Relaxed surfaces of Zr3W2C4 (P-3m1)

Miller indices refer to the conventional cell with roughly a = 3.2 Å, c = 12.8 Å. A slab's termination, or an adsorbate's site, needn't be the most stable one. Unless it was free, the lattice is the bulk crystal's, which may come from another functional.

A (10-13) slab (20 C, 10 W and 15 Zr atoms), relaxed in r2SCAN:
45
Lattice="3.2154 0 0 1.6077 15.313 0 0 0 24.7714" pbc="T T F"
C 3.215 14.014 7.538
C 3.215 10.596 7.604
Zr 1.607 12.319 7.618
Zr 3.216 0.322 7.667
C 1.608 2.062 7.713
C 3.216 7.103 7.837
Zr 1.607 8.971 7.777
W 3.216 3.358 8.002
W 1.605 5.787 8.196
C 3.216 0.438 9.949
C 1.608 12.412 9.856
Zr 3.215 14.06 9.885
W 1.608 1.854 9.957
C 1.607 9.087 10
Zr 3.215 10.759 9.97
C 1.607 5.738 10.213
Zr 3.215 7.469 10.214
W 3.215 4.28 10.406
W 3.215 0.361 12.119
Zr 1.608 12.54 12.215
C 3.215 14.266 12.209
C 3.215 10.895 12.283
Zr 1.608 9.236 12.386
C 3.215 7.577 12.489
C 3.216 4.207 12.562
Zr 1.608 5.933 12.556
W 1.608 2.799 12.652
W 3.215 14.193 14.366
Zr 3.216 11.004 14.557
C 1.608 12.735 14.559
W 3.215 1.306 14.815
C 1.608 2.722 14.822
Zr 3.216 7.714 14.802
C 1.608 9.386 14.771
Zr 3.216 4.413 14.887
C 1.608 6.061 14.916
W 1.61 12.685 16.576
W 3.214 15.115 16.77
C 3.215 11.37 16.934
Zr 1.609 9.502 16.995
C 3.215 1.097 17.059
Zr 1.607 2.837 17.104
C 3.216 4.459 17.233
Zr 1.608 6.153 17.153
C 3.215 7.877 17.167
